Crystal record: Ti4RhAu3 (I4/mmm)

Ti4RhAu3 was built from TaRh (P4/mmm; itself a constructed crystal) by replacing 75% of the Rh by Au in an ordered pattern, then replacing Ta by Ti.

Method
The DFT code relaxed the cell in PBEsol, with the DFT code's soft PAW datasets, plane waves to 420 eV, Gaussian smearing of 0.1 eV. A copy was also relaxed with the hybrid HSE06, the machine-learned potential SevenNet-0 and r2SCAN.

Computing times, on virtual CPUs of a shared AMD EPYC server
Method | k-points | One run
PBEsol | 9×9×9 | 51 s on 1 CPU
r2SCAN | 9×9×9 | 41 s on 1 CPU
HSE06 | 7×7×7 | 32 s on 8 CPUs
HSE12 | 7×7×7 | 39 s on 8 CPUs
SevenNet-0 | n/a | under 1 s on 1 CPU
PBEsol+DMFT (w2dynamics) | 8×8×8 | not given
One run is the wall time to compute the 8-atom cell from scratch, at fixed geometry with those k-points, plus any analysis of its bands, orbitals and charges, which differs between methods. DMFT's k-points and times are for primitive cells, which can have fewer atoms, and one run covers its bands and all the iterations of its loop.

HSE06 tends to make a metal's bands too wide and its moments too large, so a GGA is often nearer to measurement. The density of states is a broadened average over interpolated bands, and can be 20% or more from the value at the Fermi level itself.

Structure
The crystal is tetragonal, I4/mmm (No. 139), with a = 5.627 Å, c = 7.906 Å. Its sites are Au 4c (0, 1/2, 0), 2b (0, 0, 1/2); Rh 2a (0, 0, 0); Ti 8f (1/4, 1/4, 1/4).

Stability
At 0 K, PBEsol finds no imaginary vibration at the zone centre, though SevenNet-0 finds it unstable against strain.

Properties
Property | PBEsol | HSE06 | SevenNet-0 | r2SCAN
Formation energy (eV/atom) | −0.479 | −0.409 | −0.472 | −0.464
Volume per atom (Å³) | 15.64 | 15.93 | 16.65 | 16.01
Bulk modulus (GPa) | 177 | n/a | n/a | 170
Density of states at E_F (states/eV per atom) | 1.10 | 0.88 | n/a | 1.09
Shear modulus (GPa) | 71 | n/a | n/a | 61
Debye temperature from elasticity (K) | 327 | n/a | n/a | 307
Highest phonon at Γ (cm⁻¹) | 278 | 284 | 208 | 276

It has no band gap in PBEsol, and the states at the Fermi level are mainly Ti d. It has none in HSE06 or HSE12 either. Dynamical mean-field theory (PBEsol+DMFT in w2dynamics; U = 4.5 eV and J = 0.67 eV on Rh d; U = 3.7 eV and J = 0.57 eV on Ti d) describes the paramagnet at 600 K. Such results depend on U and J. The paramagnet is a Fermi liquid. It has a mass enhancement of 1.3 and no large unscreened d moment.